Relaxed crystal structures

CaIn4 (C2/m), relaxed in r2SCAN+rVV10:
{"group": "C2/m", "cell": {"a": 12.726, "b": 4.71, "c": 9.636, "beta": 110.67}, "sites": [["Ca", "4i", 0.1339, 0, 0.1919], ["In", "4i", 0.1831, 0, 0.8579], ["In", "4i", 0.1889, 0, 0.5562], ["In", "4i", 0.4275, 0, 0.0866], ["In", "4i", 0.4413, 0, 0.5987]]}

MoIn4 (Im-3m), relaxed in r2SCAN+rVV10:
{"group": "Im-3m", "cell": {"a": 6.33}, "sites": [["Mo", "2a", 0, 0, 0], ["In", "8c", 0.25, 0.25, 0.25]]}

CoIn4 (Im-3m), relaxed in r2SCAN+rVV10:
{"group": "Im-3m", "cell": {"a": 6.088}, "sites": [["Co", "2a", 0, 0, 0], ["In", "8c", 0.25, 0.25, 0.25]]}

CoIn4 (P4/mmm), relaxed in r2SCAN+rVV10:
{"group": "P4/mmm", "cell": {"a": 4.369, "c": 5.92}, "sites": [["Co", "1a", 0, 0, 0], ["In", "4i", 0, 0.5, 0.2531]]}

CoSn4 (P4/nbm), relaxed in r2SCAN+rVV10:
{"group": "P4/nbm", "origin": 1, "cell": {"a": 6.17, "c": 5.754}, "sites": [["Co", "2a", 0, 0, 0], ["Sn", "8m", 0.1952, 0.6952, 0.2539]]}

CuIn4 (Im-3m), relaxed in r2SCAN+rVV10:
{"group": "Im-3m", "cell": {"a": 6.19}, "sites": [["Cu", "2a", 0, 0, 0], ["In", "8c", 0.25, 0.25, 0.25]]}

AcIn4 (Imma), relaxed in r2SCAN+rVV10:
{"group": "Imma", "cell": {"a": 4.954, "b": 7.219, "c": 15.58}, "sites": [["Ac", "4e", 0, 0.25, 0.3843], ["In", "4a", 0, 0, 0], ["In", "4e", 0, 0.25, 0.6053], ["In", "8h", 0, 0.042, 0.8027]]}

TlIn4 (I4/m), relaxed in r2SCAN+rVV10:
{"group": "I4/m", "cell": {"a": 7.443, "c": 4.759}, "sites": [["Tl", "2a", 0, 0, 0], ["In", "8h", 0.1988, 0.4057, 0]]}
